Relaxed structures from a DFT study of an adlayer of MeCp on Ir(211)

They can include metastable forms and reference structures, such as a clean host or a free molecule. Learned potentials proposed many of the starting structures, and made any amorphous part.

A slab (C18H21Ir72), relaxed in rev-vdW-DF2 with the first 36 atoms held:
111
Lattice="10.5678 0 0 -2.1136 10.3543 0 0 0 27.5" pbc="T T F"
Ir 9.511 0.863 6
Ir 7.397 2.589 6
Ir 5.284 4.314 6
Ir 3.17 6.04 6
Ir 1.057 7.766 6
Ir -1.057 9.492 6
Ir 3.523 0 6.788
Ir 1.409 1.726 6.788
Ir -0.705 3.451 6.788
Ir 7.75 5.177 6.788
Ir 5.636 6.903 6.788
Ir 3.523 8.629 6.788
Ir 5.988 0.863 7.575
Ir 3.875 2.589 7.575
Ir 1.761 4.314 7.575
Ir -0.352 6.04 7.575
Ir 8.102 7.766 7.575
Ir 5.988 9.492 7.575
Ir 0 0 8.363
Ir 8.454 1.726 8.363
Ir 6.341 3.451 8.363
Ir 4.227 5.177 8.363
Ir 2.114 6.903 8.363
Ir 0 8.629 8.363
Ir 2.466 0.863 9.151
Ir 0.352 2.589 9.151
Ir 8.806 4.314 9.151
Ir 6.693 6.04 9.151
Ir 4.579 7.766 9.151
Ir 2.466 9.492 9.151
Ir 7.045 0 9.938
Ir 4.932 1.726 9.938
Ir 2.818 3.451 9.938
Ir 0.705 5.177 9.938
Ir -1.409 6.903 9.938
Ir 7.045 8.629 9.938
Ir 9.497 0.845 10.71
Ir 7.383 2.569 10.716
Ir 5.264 4.298 10.714
Ir 3.155 6.02 10.72
Ir 1.043 7.741 10.717
Ir -1.075 9.475 10.715
Ir 7.744 5.164 11.449
Ir 3.518 8.616 11.449
Ir 1.39 1.722 11.475
Ir 9.86 3.429 11.482
Ir 5.626 6.9 11.452
Ir 1.393 10.343 11.458
Ir 5.996 0.865 12.274
Ir 3.878 2.601 12.309
Ir 1.768 4.315 12.278
Ir -0.355 6.058 12.326
Ir 8.106 7.771 12.279
Ir 5.979 9.504 12.335
Ir 0.008 0.007 13.094
Ir 8.463 1.729 13.085
Ir 6.344 3.461 13.101
Ir 4.231 5.187 13.139
Ir 2.132 6.9 13.137
Ir 0.017 8.628 13.1
Ir 6.665 5.998 13.744
Ir 2.445 9.448 13.746
Ir 2.468 0.822 13.755
Ir 8.766 4.317 13.751
Ir 4.562 7.747 13.771
Ir 0.33 2.534 13.902
Ir 4.928 1.675 14.541
Ir 0.653 5.111 14.543
Ir 7.04 8.587 14.546
Ir 2.79 3.373 14.565
Ir 9.134 6.875 14.638
Ir 4.91 10.309 14.647
H 8.269 2.174 16.13
C 0.463 2.676 16.073
C 7.365 1.578 16.236
H -0.178 8.949 16.233
C 6.012 2.165 16.304
C 0.093 4.101 16.346
C -1.116 8.398 16.283
C 8.125 9.058 16.324
C 1.929 2.625 16.381
H -0.168 1.892 16.515
C 5.104 1.067 16.59
H 5.864 3.208 16.572
C 1.282 4.871 16.617
H 6.321 5.338 16.598
C 7.16 8.004 16.598
H 2.341 8.633 16.641
H 8.027 10.11 16.597
C 7.319 0.233 16.738
H 2.387 1.704 16.742
C 2.432 3.947 16.681
H 9.665 4.365 16.692
C 7.918 6.745 16.735
C 3.823 10.19 16.696
C -1.253 7.049 16.771
H 3.967 8.059 17.038
H 7.853 4.605 17.12
H 1.329 5.827 17.144
H 6.214 8.109 17.131
H 4.185 1.149 17.173
H 4.134 5.178 17.153
C 7.23 5.505 17.197
H -0.481 6.443 17.233
C 3.264 8.892 17.186
H 6.022 10.047 17.204
C 3.589 4.313 17.561
H 4.29 3.483 17.695
H 6.923 5.622 18.254
H 3.02 8.966 18.262
H 3.214 4.598 18.561

A slab (C18H21Ir72), relaxed in rev-vdW-DF2 with the first 36 atoms held:
111
Lattice="10.5678 0 0 -2.1136 10.3543 0 0 0 27.5" pbc="T T F"
Ir 9.511 0.863 6
Ir 7.397 2.589 6
Ir 5.284 4.314 6
Ir 3.17 6.04 6
Ir 1.057 7.766 6
Ir -1.057 9.492 6
Ir 3.523 0 6.788
Ir 1.409 1.726 6.788
Ir -0.705 3.451 6.788
Ir 7.75 5.177 6.788
Ir 5.636 6.903 6.788
Ir 3.523 8.629 6.788
Ir 5.988 0.863 7.575
Ir 3.875 2.589 7.575
Ir 1.761 4.314 7.575
Ir -0.352 6.04 7.575
Ir 8.102 7.766 7.575
Ir 5.988 9.492 7.575
Ir 0 0 8.363
Ir 8.454 1.726 8.363
Ir 6.341 3.451 8.363
Ir 4.227 5.177 8.363
Ir 2.114 6.903 8.363
Ir 0 8.629 8.363
Ir 2.466 0.863 9.151
Ir 0.352 2.589 9.151
Ir 8.806 4.314 9.151
Ir 6.693 6.04 9.151
Ir 4.579 7.766 9.151
Ir 2.466 9.492 9.151
Ir 7.045 0 9.938
Ir 4.932 1.726 9.938
Ir 2.818 3.451 9.938
Ir 0.705 5.177 9.938
Ir -1.409 6.903 9.938
Ir 7.045 8.629 9.938
Ir 9.496 0.843 10.72
Ir 7.384 2.563 10.717
Ir 5.266 4.298 10.715
Ir 3.156 6.022 10.71
Ir 1.042 7.746 10.716
Ir -1.076 9.475 10.714
Ir 9.859 3.439 11.449
Ir 1.403 10.341 11.449
Ir 1.4 1.723 11.452
Ir 7.734 5.165 11.458
Ir 5.617 6.899 11.475
Ir 3.52 8.606 11.483
Ir 5.986 0.88 12.327
Ir 3.879 2.594 12.278
Ir 1.752 4.327 12.335
Ir -0.344 6.042 12.274
Ir 8.106 7.778 12.309
Ir 5.995 9.492 12.278
Ir 0.004 0.01 13.138
Ir 8.473 1.723 13.136
Ir 6.358 3.451 13.1
Ir 4.235 5.184 13.094
Ir 2.123 6.906 13.086
Ir 0.004 8.638 13.102
Ir 2.438 0.821 13.744
Ir 8.786 4.271 13.746
Ir 0.335 2.569 13.771
Ir 6.695 5.999 13.754
Ir 2.426 9.494 13.751
Ir 4.558 7.712 13.903
Ir 2.814 3.41 14.545
Ir 9.156 6.851 14.541
Ir 4.882 10.289 14.543
Ir 4.908 1.697 14.639
Ir 0.683 5.13 14.646
Ir 7.018 8.551 14.565
H 1.931 7.34 16.136
C 4.693 7.855 16.075
H 6.162 3.785 16.227
C 1.025 6.747 16.239
C 5.226 3.23 16.281
C 3.896 3.882 16.323
C -0.326 7.338 16.305
C 4.326 9.281 16.347
C 6.159 7.802 16.382
H 4.061 7.073 16.517
H 2.105 0.161 16.604
C 2.937 2.823 16.595
H 8.673 3.454 16.637
H 3.794 4.933 16.599
C -1.238 6.242 16.59
H -0.471 8.381 16.573
C 5.517 10.049 16.617
C 3.702 1.567 16.729
C -0.409 5.009 16.695
C 0.974 5.401 16.74
H 6.617 6.88 16.741
C 6.664 9.123 16.68
H 3.332 9.546 16.696
C 5.098 1.88 16.769
H -0.269 2.877 17.033
H 7.678 0.652 17.142
H 1.992 2.921 17.13
H 1.526 9.779 17.108
C 3.02 0.325 17.195
H 5.875 1.279 17.23
C 9.597 3.71 17.182
H 1.789 4.856 17.207
H 8.411 6.327 17.173
H 8.372 10.35 17.151
C 7.823 9.487 17.56
H 8.521 8.655 17.697
H 2.724 0.439 18.255
H 9.353 3.782 18.259
H 7.449 9.776 18.56

A slab (C18H21Ir72), relaxed in rev-vdW-DF2 with the first 36 atoms held:
111
Lattice="10.5678 0 0 -2.1136 10.3543 0 0 0 27.5" pbc="T T F"
Ir 9.511 0.863 6
Ir 7.397 2.589 6
Ir 5.284 4.314 6
Ir 3.17 6.04 6
Ir 1.057 7.766 6
Ir -1.057 9.492 6
Ir 3.523 0 6.788
Ir 1.409 1.726 6.788
Ir -0.705 3.451 6.788
Ir 7.75 5.177 6.788
Ir 5.636 6.903 6.788
Ir 3.523 8.629 6.788
Ir 5.988 0.863 7.575
Ir 3.875 2.589 7.575
Ir 1.761 4.314 7.575
Ir -0.352 6.04 7.575
Ir 8.102 7.766 7.575
Ir 5.988 9.492 7.575
Ir 0 0 8.363
Ir 8.454 1.726 8.363
Ir 6.341 3.451 8.363
Ir 4.227 5.177 8.363
Ir 2.114 6.903 8.363
Ir 0 8.629 8.363
Ir 2.466 0.863 9.151
Ir 0.352 2.589 9.151
Ir 8.806 4.314 9.151
Ir 6.693 6.04 9.151
Ir 4.579 7.766 9.151
Ir 2.466 9.492 9.151
Ir 7.045 0 9.938
Ir 4.932 1.726 9.938
Ir 2.818 3.451 9.938
Ir 0.705 5.177 9.938
Ir -1.409 6.903 9.938
Ir 7.045 8.629 9.938
Ir 9.494 0.846 10.711
Ir 7.38 2.565 10.716
Ir 5.263 4.297 10.719
Ir 3.155 6.022 10.721
Ir 1.048 7.743 10.712
Ir -1.073 9.473 10.716
Ir 5.624 6.894 11.448
Ir 1.387 1.716 11.477
Ir 9.862 3.429 11.477
Ir 7.739 5.159 11.45
Ir 3.523 8.618 11.453
Ir 1.395 10.348 11.451
Ir 5.99 0.867 12.288
Ir 3.874 2.603 12.317
Ir 1.764 4.322 12.277
Ir -0.344 6.049 12.299
Ir 8.102 7.771 12.285
Ir 6 9.49 12.328
Ir 0.002 0.008 13.086
Ir 8.458 1.736 13.1
Ir 6.336 3.463 13.11
Ir 4.218 5.194 13.141
Ir 2.133 6.91 13.145
Ir 0.02 8.631 13.093
Ir 8.757 4.32 13.743
Ir 2.478 0.824 13.76
Ir 6.656 6.002 13.75
Ir 4.579 7.75 13.777
Ir 2.429 9.459 13.756
Ir 0.327 2.532 13.884
Ir 0.623 5.112 14.539
Ir 4.929 1.701 14.573
Ir 2.764 3.39 14.573
Ir 9.127 6.881 14.552
Ir 7.003 8.569 14.621
Ir 4.898 10.333 14.564
C 0.403 2.66 16.049
H -0.996 10.038 16.213
C 7.266 1.202 16.316
C 6.147 2.18 16.309
C -0.05 4.059 16.313
H 8.302 1.518 16.447
C 1.866 2.683 16.381
H 6.316 3.254 16.395
C -1.564 9.123 16.38
H -0.194 1.84 16.47
C -0.993 7.805 16.455
H 1.985 8.817 16.463
H 9.486 4.271 16.589
C 1.08 4.888 16.641
C 8.474 6.871 16.599
C 7.595 9.067 16.63
C 2.288 4.036 16.682
H 0.053 7.628 16.694
C 7.21 7.663 16.655
C 4.972 1.477 16.788
H 2.339 1.784 16.773
C 4.596 10.293 16.772
H 5.929 5.985 16.927
C 5.314 0.111 17.018
H 5.061 7.515 16.988
H 7.036 9.913 17.022
H 8.538 5.91 17.112
H 4.098 1.939 17.231
H 1.037 5.821 17.207
H 5.146 9.459 17.191
H 4.383 3.974 17.306
H 3.636 5.578 17.264
C 6.001 7.027 17.275
C 2.26 9.378 17.382
C 3.453 4.52 17.496
H 1.332 9.765 17.827
H 2.723 8.655 18.073
H 6.082 7.015 18.378
H 3.222 4.447 18.576

A slab (C18H21Ir72), relaxed in rev-vdW-DF2 with the first 36 atoms held:
111
Lattice="10.5678 0 0 -2.1136 10.3543 0 0 0 27.5" pbc="T T F"
Ir 9.511 0.863 6
Ir 7.397 2.589 6
Ir 5.284 4.314 6
Ir 3.17 6.04 6
Ir 1.057 7.766 6
Ir -1.057 9.492 6
Ir 3.523 0 6.788
Ir 1.409 1.726 6.788
Ir -0.705 3.451 6.788
Ir 7.75 5.177 6.788
Ir 5.636 6.903 6.788
Ir 3.523 8.629 6.788
Ir 5.988 0.863 7.575
Ir 3.875 2.589 7.575
Ir 1.761 4.314 7.575
Ir -0.352 6.04 7.575
Ir 8.102 7.766 7.575
Ir 5.988 9.492 7.575
Ir 0 0 8.363
Ir 8.454 1.726 8.363
Ir 6.341 3.451 8.363
Ir 4.227 5.177 8.363
Ir 2.114 6.903 8.363
Ir 0 8.629 8.363
Ir 2.466 0.863 9.151
Ir 0.352 2.589 9.151
Ir 8.806 4.314 9.151
Ir 6.693 6.04 9.151
Ir 4.579 7.766 9.151
Ir 2.466 9.492 9.151
Ir 7.045 0 9.938
Ir 4.932 1.726 9.938
Ir 2.818 3.451 9.938
Ir 0.705 5.177 9.938
Ir -1.409 6.903 9.938
Ir 7.045 8.629 9.938
Ir 9.495 0.848 10.712
Ir 7.382 2.57 10.72
Ir 5.269 4.288 10.721
Ir 3.153 6.022 10.72
Ir 1.044 7.751 10.708
Ir -1.071 9.469 10.714
Ir 7.745 5.16 11.45
Ir 1.405 1.711 11.455
Ir 9.854 3.446 11.451
Ir 5.617 6.889 11.453
Ir 3.5 8.625 11.474
Ir 1.407 10.336 11.479
Ir 5.993 0.867 12.276
Ir 3.876 2.599 12.339
Ir 1.769 4.319 12.28
Ir -0.353 6.048 12.316
Ir 8.105 7.763 12.279
Ir 6.001 9.497 12.296
Ir 0.004 0.011 13.101
Ir 8.46 1.738 13.136
Ir 6.358 3.45 13.143
Ir 4.243 5.174 13.113
Ir 2.121 6.911 13.096
Ir 0.008 8.634 13.091
Ir 0.324 2.547 13.744
Ir 4.592 7.714 13.745
Ir 2.431 0.859 13.762
Ir 8.783 4.299 13.776
Ir 6.673 5.995 13.761
Ir 2.414 9.46 13.9
Ir 0.675 5.131 14.54
Ir 7.045 8.579 14.547
Ir 4.897 10.253 14.527
Ir 4.9 1.672 14.567
Ir 2.789 3.432 14.645
Ir 9.149 6.904 14.571
C 2.554 9.613 16.077
C -1.155 8.291 16.239
C 2.993 4.986 16.328
H 3.915 5.564 16.288
H -0.149 8.706 16.262
C 8.203 9.152 16.257
C 4.007 9.379 16.305
H 8.254 10.233 16.342
C 4.474 0.715 16.415
C 1.645 5.602 16.369
H 4.379 8.384 16.548
H 1.858 8.89 16.522
C 6.781 0.266 16.622
C 0.715 4.504 16.586
H 6.459 5.341 16.591
C 5.764 1.329 16.663
H -0.107 1.881 16.737
C 1.509 3.272 16.724
H 1.493 6.639 16.675
C 2.894 3.621 16.778
C 9.031 7.007 16.79
C 7.123 8.339 16.779
H 3.543 1.05 16.869
H 1.49 1.12 16.949
H 7.154 2.882 17.081
H 5.486 3.441 17.144
H -0.265 4.553 17.061
C 7.629 7.035 17.066
H 7.729 0.38 17.154
C 0.886 2.003 17.196
H -0.859 6.29 17.241
H 6.205 8.709 17.224
H 3.669 3.032 17.254
C 6.134 2.594 17.379
C 6.808 5.881 17.495
H 7.386 5.165 18.097
H 5.917 6.198 18.059
H 0.753 2.037 18.294
H 6.131 2.438 18.475

A slab (C24H28Ir72), relaxed in rev-vdW-DF2 with the first 36 atoms held:
124
Lattice="10.5678 0 0 -2.1136 10.3543 0 0 0 27.5" pbc="T T F"
Ir 9.511 0.863 6
Ir 7.397 2.589 6
Ir 5.284 4.314 6
Ir 3.17 6.04 6
Ir 1.057 7.766 6
Ir -1.057 9.492 6
Ir 3.523 0 6.788
Ir 1.409 1.726 6.788
Ir -0.705 3.451 6.788
Ir 7.75 5.177 6.788
Ir 5.636 6.903 6.788
Ir 3.523 8.629 6.788
Ir 5.988 0.863 7.575
Ir 3.875 2.589 7.575
Ir 1.761 4.314 7.575
Ir -0.352 6.04 7.575
Ir 8.102 7.766 7.575
Ir 5.988 9.492 7.575
Ir 0 0 8.363
Ir 8.454 1.726 8.363
Ir 6.341 3.451 8.363
Ir 4.227 5.177 8.363
Ir 2.114 6.903 8.363
Ir 0 8.629 8.363
Ir 2.466 0.863 9.151
Ir 0.352 2.589 9.151
Ir 8.806 4.314 9.151
Ir 6.693 6.04 9.151
Ir 4.579 7.766 9.151
Ir 2.466 9.492 9.151
Ir 7.045 0 9.938
Ir 4.932 1.726 9.938
Ir 2.818 3.451 9.938
Ir 0.705 5.177 9.938
Ir -1.409 6.903 9.938
Ir 7.045 8.629 9.938
Ir 9.492 0.846 10.713
Ir 7.386 2.577 10.736
Ir 5.279 4.299 10.711
Ir 3.153 6.018 10.69
Ir 1.054 7.762 10.685
Ir -1.07 9.475 10.696
Ir 5.615 6.892 11.445
Ir 1.413 1.701 11.476
Ir 9.839 3.426 11.452
Ir 7.738 5.149 11.454
Ir 3.496 8.634 11.489
Ir 1.4 10.34 11.496
Ir 5.989 0.87 12.281
Ir 3.901 2.586 12.309
Ir 1.766 4.317 12.276
Ir -0.34 6.048 12.289
Ir 8.103 7.782 12.297
Ir 6.001 9.504 12.291
Ir 2.124 6.889 13.038
Ir -0.021 8.6 13.01
Ir 10.55 0.018 13.064
Ir 4.249 5.186 13.077
Ir 8.466 1.718 13.295
Ir 6.337 3.458 13.306
Ir 6.644 6.059 13.744
Ir 0.371 2.578 13.756
Ir 8.843 4.332 13.764
Ir 4.547 7.741 13.77
Ir 2.397 0.863 13.892
Ir 2.435 9.375 13.967
Ir 4.891 1.621 14.623
Ir 2.822 3.503 14.558
Ir 0.73 5.19 14.563
Ir 9.052 6.841 14.569
Ir 6.958 8.528 14.597
Ir 4.882 10.288 14.573
C 8.546 2.042 15.437
C 6.755 3.575 15.476
C 8.255 3.513 15.55
C 1.083 8.928 15.611
H -1.055 9.593 15.587
C -0.022 9.898 15.588
H 0.856 7.869 15.677
H 9.538 1.711 15.785
H 6.288 4.497 15.847
C 2.566 0.778 16.091
C 7.407 1.328 16.131
C 6.244 2.311 16.076
H 4.213 5.242 16.107
C 2.031 5.793 16.144
H 2.199 6.859 16.143
C 3.19 4.869 16.152
C 2.24 9.566 16.17
C 4.02 0.661 16.372
H 8.72 4.016 16.411
H 1.924 1.516 16.55
C 7.864 8.614 16.541
C 8.862 7.499 16.644
H 3.642 7.979 16.669
C 0.949 5.134 16.845
H 8.138 9.651 16.759
C 2.774 3.707 16.905
C 6.602 8.069 16.948
H 5.733 2.452 17.041
H -0.693 7.734 16.995
C 3.181 8.871 17.111
H 5.722 8.658 17.17
H 4.383 1.099 17.309
H 3.451 2.962 17.316
C 1.423 3.869 17.316
H 0.087 5.637 17.276
C 8.136 6.418 17.298
H 3.987 9.542 17.413
H 0.027 2.236 17.485
C 6.805 6.741 17.464
H 8.601 0.231 17.629
C 7.79 0.967 17.564
H 8.587 5.483 17.629
H 4.756 6.216 17.929
H 2.631 8.572 18.024
H 8.142 1.892 18.06
C 0.623 2.909 18.127
H 5.905 4.861 18.068
H 6.94 0.609 18.162
C 5.782 5.945 18.213
H 1.262 2.277 18.76
H -0.094 3.441 18.772
H 5.873 6.138 19.297

A slab (C24H28Ir72), relaxed in rev-vdW-DF2 with the first 36 atoms held:
124
Lattice="10.5678 0 0 -2.1136 10.3543 0 0 0 27.5" pbc="T T F"
Ir 9.511 0.863 6
Ir 7.397 2.589 6
Ir 5.284 4.314 6
Ir 3.17 6.04 6
Ir 1.057 7.766 6
Ir -1.057 9.492 6
Ir 3.523 0 6.788
Ir 1.409 1.726 6.788
Ir -0.705 3.451 6.788
Ir 7.75 5.177 6.788
Ir 5.636 6.903 6.788
Ir 3.523 8.629 6.788
Ir 5.988 0.863 7.575
Ir 3.875 2.589 7.575
Ir 1.761 4.314 7.575
Ir -0.352 6.04 7.575
Ir 8.102 7.766 7.575
Ir 5.988 9.492 7.575
Ir 0 0 8.363
Ir 8.454 1.726 8.363
Ir 6.341 3.451 8.363
Ir 4.227 5.177 8.363
Ir 2.114 6.903 8.363
Ir 0 8.629 8.363
Ir 2.466 0.863 9.151
Ir 0.352 2.589 9.151
Ir 8.806 4.314 9.151
Ir 6.693 6.04 9.151
Ir 4.579 7.766 9.151
Ir 2.466 9.492 9.151
Ir 7.045 0 9.938
Ir 4.932 1.726 9.938
Ir 2.818 3.451 9.938
Ir 0.705 5.177 9.938
Ir -1.409 6.903 9.938
Ir 7.045 8.629 9.938
Ir 9.491 0.85 10.719
Ir 7.384 2.576 10.75
Ir 5.269 4.292 10.727
Ir 3.157 6.019 10.697
Ir 1.053 7.764 10.685
Ir -1.079 9.474 10.692
Ir 1.407 1.708 11.446
Ir 9.848 3.433 11.447
Ir 7.723 5.158 11.454
Ir 5.607 6.9 11.471
Ir 3.517 8.608 11.482
Ir 1.408 10.344 11.464
Ir 6.001 0.853 12.307
Ir 3.907 2.585 12.342
Ir 1.784 4.312 12.286
Ir -0.345 6.066 12.27
Ir 8.1 7.771 12.283
Ir 5.99 9.508 12.328
Ir 2.108 6.865 13.015
Ir -0.037 8.636 13.043
Ir -0.003 0.022 13.101
Ir 4.232 5.191 13.098
Ir 8.488 1.754 13.273
Ir 6.323 3.459 13.294
Ir 8.833 4.371 13.739
Ir 2.418 0.854 13.751
Ir 0.404 2.566 13.757
Ir 6.642 6.075 13.754
Ir 2.345 9.419 13.809
Ir 4.55 7.769 13.918
Ir 0.674 5.103 14.541
Ir 2.813 3.402 14.607
Ir 9.146 6.891 14.557
Ir 7.062 8.602 14.588
Ir 4.928 10.329 14.635
Ir 4.897 1.56 14.695
C 8.562 2.176 15.424
C 6.695 3.617 15.443
C 8.194 3.629 15.523
H 1.587 7.329 15.517
C 2.216 8.208 15.636
H 9.574 1.92 15.778
H 6.169 4.518 15.781
C 3.667 8.148 15.9
C 1.707 9.516 15.881
H 0.651 9.758 16.004
C 6.251 2.355 16.092
C 7.483 1.447 16.16
H 3.442 5.479 16.269
C 8.277 8.978 16.334
C 4.851 0.04 16.446
H 8.611 4.158 16.392
C 2.626 4.766 16.371
C -1.204 7.962 16.376
C 4.006 9.546 16.35
H 8.474 10.047 16.408
H 4.048 7.329 16.527
C 1.224 5.189 16.611
H -0.175 8.216 16.615
C 2.774 3.413 16.835
C 7.076 8.323 16.811
C 8.757 6.735 16.859
H 1.037 6.2 16.99
H 5.745 2.515 17.056
C 7.391 6.966 17.146
H 3.727 3.004 17.163
H 5.53 5.878 17.235
H 9.314 5.88 17.227
H 6.207 8.825 17.221
H 4.622 9.577 17.248
C 0.619 4.06 17.324
H 1.381 0.87 17.401
C 1.497 3.019 17.444
H 8.844 0.505 17.593
C 7.964 1.161 17.579
H -0.408 4.029 17.689
C 4.492 0.513 17.843
C 6.451 6.032 17.824
H 3.518 1.007 17.857
H 8.27 2.127 18.025
H 6.906 5.05 18.013
C 1.191 1.71 18.089
H 7.205 0.74 18.25
H 5.227 1.19 18.296
H 0.139 1.668 18.401
H 2.31 9.978 18.5
H 6.13 6.457 18.792
H 1.813 1.538 18.983

A slab (C24H28Ir72), relaxed in rev-vdW-DF2 with the first 36 atoms held:
124
Lattice="10.5678 0 0 -2.1136 10.3543 0 0 0 27.5" pbc="T T F"
Ir 9.511 0.863 6
Ir 7.397 2.589 6
Ir 5.284 4.314 6
Ir 3.17 6.04 6
Ir 1.057 7.766 6
Ir -1.057 9.492 6
Ir 3.523 0 6.788
Ir 1.409 1.726 6.788
Ir -0.705 3.451 6.788
Ir 7.75 5.177 6.788
Ir 5.636 6.903 6.788
Ir 3.523 8.629 6.788
Ir 5.988 0.863 7.575
Ir 3.875 2.589 7.575
Ir 1.761 4.314 7.575
Ir -0.352 6.04 7.575
Ir 8.102 7.766 7.575
Ir 5.988 9.492 7.575
Ir 0 0 8.363
Ir 8.454 1.726 8.363
Ir 6.341 3.451 8.363
Ir 4.227 5.177 8.363
Ir 2.114 6.903 8.363
Ir 0 8.629 8.363
Ir 2.466 0.863 9.151
Ir 0.352 2.589 9.151
Ir 8.806 4.314 9.151
Ir 6.693 6.04 9.151
Ir 4.579 7.766 9.151
Ir 2.466 9.492 9.151
Ir 7.045 0 9.938
Ir 4.932 1.726 9.938
Ir 2.818 3.451 9.938
Ir 0.705 5.177 9.938
Ir -1.409 6.903 9.938
Ir 7.045 8.629 9.938
Ir 9.493 0.844 10.728
Ir 7.389 2.573 10.75
Ir 5.275 4.289 10.717
Ir 3.157 6.013 10.687
Ir 1.053 7.763 10.683
Ir -1.075 9.476 10.697
Ir 7.733 5.152 11.449
Ir 5.62 6.897 11.445
Ir 1.414 1.697 11.472
Ir 9.85 3.423 11.455
Ir 3.513 8.624 11.459
Ir 1.392 10.346 11.486
Ir 5.98 0.875 12.309
Ir 3.887 2.586 12.335
Ir 1.764 4.311 12.282
Ir -0.332 6.054 12.271
Ir 8.095 7.786 12.285
Ir 5.984 9.531 12.34
Ir 2.124 6.867 13.025
Ir -0.037 8.617 13.019
Ir 0.012 0.009 13.1
Ir 4.25 5.184 13.085
Ir 8.472 1.722 13.305
Ir 6.345 3.479 13.29
Ir 8.851 4.354 13.743
Ir 4.583 7.723 13.742
Ir 0.409 2.545 13.76
Ir 6.66 6.08 13.752
Ir 2.427 9.36 13.793
Ir 2.465 0.825 13.942
Ir 0.686 5.156 14.547
Ir 9.088 6.865 14.548
Ir 2.817 3.488 14.587
Ir 6.998 8.596 14.597
Ir 4.888 1.69 14.658
Ir 4.804 10.308 14.702
C 8.518 2.123 15.449
C 8.243 3.599 15.534
C 6.748 3.685 15.452
H 0.568 8.159 15.507
C 1.323 8.934 15.629
H 9.507 1.797 15.799
H 6.294 4.624 15.806
H 3.15 7.685 15.939
C 2.708 8.677 15.852
C 0.993 10.337 15.92
C 6.22 2.455 16.091
C 7.387 1.462 16.18
C 2.959 4.943 16.23
H 3.927 5.438 16.174
C 1.675 5.681 16.328
C 3.401 9.867 16.335
H 8.699 4.105 16.395
C 8.241 8.693 16.417
H -1.836 9.667 16.39
H 2.207 0.177 16.522
C 4.396 0.564 16.467
H 1.625 6.736 16.58
C 8.998 7.426 16.627
C 2.747 3.633 16.793
C 6.883 8.454 16.83
C 0.712 4.737 16.86
H 5.719 2.659 17.045
H -0.545 7.486 17.016
H 0.671 1.484 17.12
H 6.179 9.223 17.124
H 3.545 3.018 17.185
C 1.363 3.516 17.163
H 4.001 9.704 17.24
H -0.265 5.008 17.25
C 8.051 6.538 17.316
C 6.817 7.12 17.414
H 4.689 6.822 17.504
C 7.8 1.172 17.621
H 8.767 0.655 17.681
H 8.29 5.542 17.687
C 0.716 2.345 17.81
C 4.226 0.953 17.933
H 3.278 1.457 18.143
H 7.923 2.144 18.137
H -0.31 2.581 18.117
C 5.596 6.575 18.076
H 7.066 0.604 18.208
H 5.643 5.483 18.201
H 5.042 1.553 18.36
H 4.2 0.007 18.509
H 1.275 2.013 18.7
H 5.464 7.022 19.077
